Relaxed structures: GaAs0.875P0.125/Al0.3125Ga0.6875As on GaAs(001)

Each layer is strained to the substrate's lattice, and an alloy is one quasirandom cell.

A superlattice of the two layers (Al9As45Ga39P3), relaxed in r2SCAN:
96
Lattice="7.9917 0 0 0 7.9917 0 0 0 33.7721" pbc="T T T"
Ga 3.998 0 0.68
Ga 7.99 0.002 0.679
Ga 4.041 3.994 0.718
Ga 7.946 3.994 0.716
As 1.996 0.001 2.086
As 5.996 0.002 2.089
As 1.996 3.995 2.083
P 5.996 3.994 2.087
Ga 1.993 2.001 3.495
Ga 5.998 2.044 3.46
Ga 5.995 5.948 3.452
Ga 1.996 5.991 3.488
As 4.003 2.005 4.88
As 7.984 2.006 4.903
As 4.004 5.986 4.877
As 7.984 5.986 4.883
Ga 4.003 -0.001 6.282
Ga 0 4.007 6.314
Ga 3.996 3.996 6.293
Ga 7.984 7.981 6.301
As 2.008 4.006 7.711
As 5.984 4.006 7.711
As 2.007 7.982 7.709
As 5.984 7.982 7.709
Ga 2.001 2.004 9.107
Ga 5.991 1.998 9.098
Ga 2.046 5.988 9.147
Ga 5.948 5.994 9.138
As 4.003 2.005 10.511
As 7.985 2.005 10.51
P 4.004 5.986 10.51
As 7.986 5.987 10.508
Ga 4.04 4.042 11.897
Ga 7.947 4 11.933
Ga 3.999 7.945 11.859
Ga 7.99 7.989 11.902
As 2.007 4.006 13.282
P 5.985 4.006 13.282
As 2.01 7.982 13.287
As 5.982 7.983 13.288
Ga 5.981 2.047 14.644
Ga 2.011 2.003 14.681
Ga 5.993 5.945 14.662
Ga 1.999 5.989 14.703
As 4.006 2.005 16.095
As 7.982 2.007 16.071
As 4.006 5.987 16.098
As 7.982 5.986 16.095
Al 4.008 0 17.502
Al 7.98 0.005 17.488
Ga 3.995 3.997 17.515
Al 7.99 3.992 17.501
As 1.995 0.003 18.898
As 5.997 0.004 18.919
As 1.992 3.994 18.92
As 5.999 3.992 18.923
Ga 1.998 1.995 20.336
Al 5.993 1.997 20.336
Ga 1.998 5.998 20.328
Ga 5.995 5.993 20.333
As 3.997 1.996 21.746
As 7.99 1.998 21.746
As 0.001 5.995 21.745
As 3.995 5.996 21.742
Ga 0.003 3.997 23.158
Ga 3.993 3.998 23.157
Ga 0.003 7.991 23.16
Ga 3.994 7.99 23.158
As 2 0.002 24.573
As 1.998 3.994 24.572
As 5.993 3.996 24.57
As 5.993 7.991 24.57
Al 1.997 1.999 25.985
Ga 5.993 1.998 25.985
Ga 1.998 5.993 25.979
Ga 5.993 5.993 25.984
As 0.003 1.995 27.401
As 3.992 1.993 27.401
As 0.003 5.996 27.4
As 3.993 5.998 27.399
Ga 3.996 3.998 28.809
Al 7.989 3.997 28.805
Al 0.003 7.991 28.817
Al 3.993 7.99 28.823
As 1.997 0 30.243
As 5.995 0 30.223
As 1.995 3.995 30.222
As 5.996 3.994 30.22
Al 5.99 1.997 31.633
Ga 5.995 5.992 31.635
Ga 2 2.009 31.658
Ga 1.998 5.981 31.653
As 4.007 2.007 33.057
As 7.979 2.009 33.053
As 4.006 5.983 33.059
As 7.983 5.984 33.058
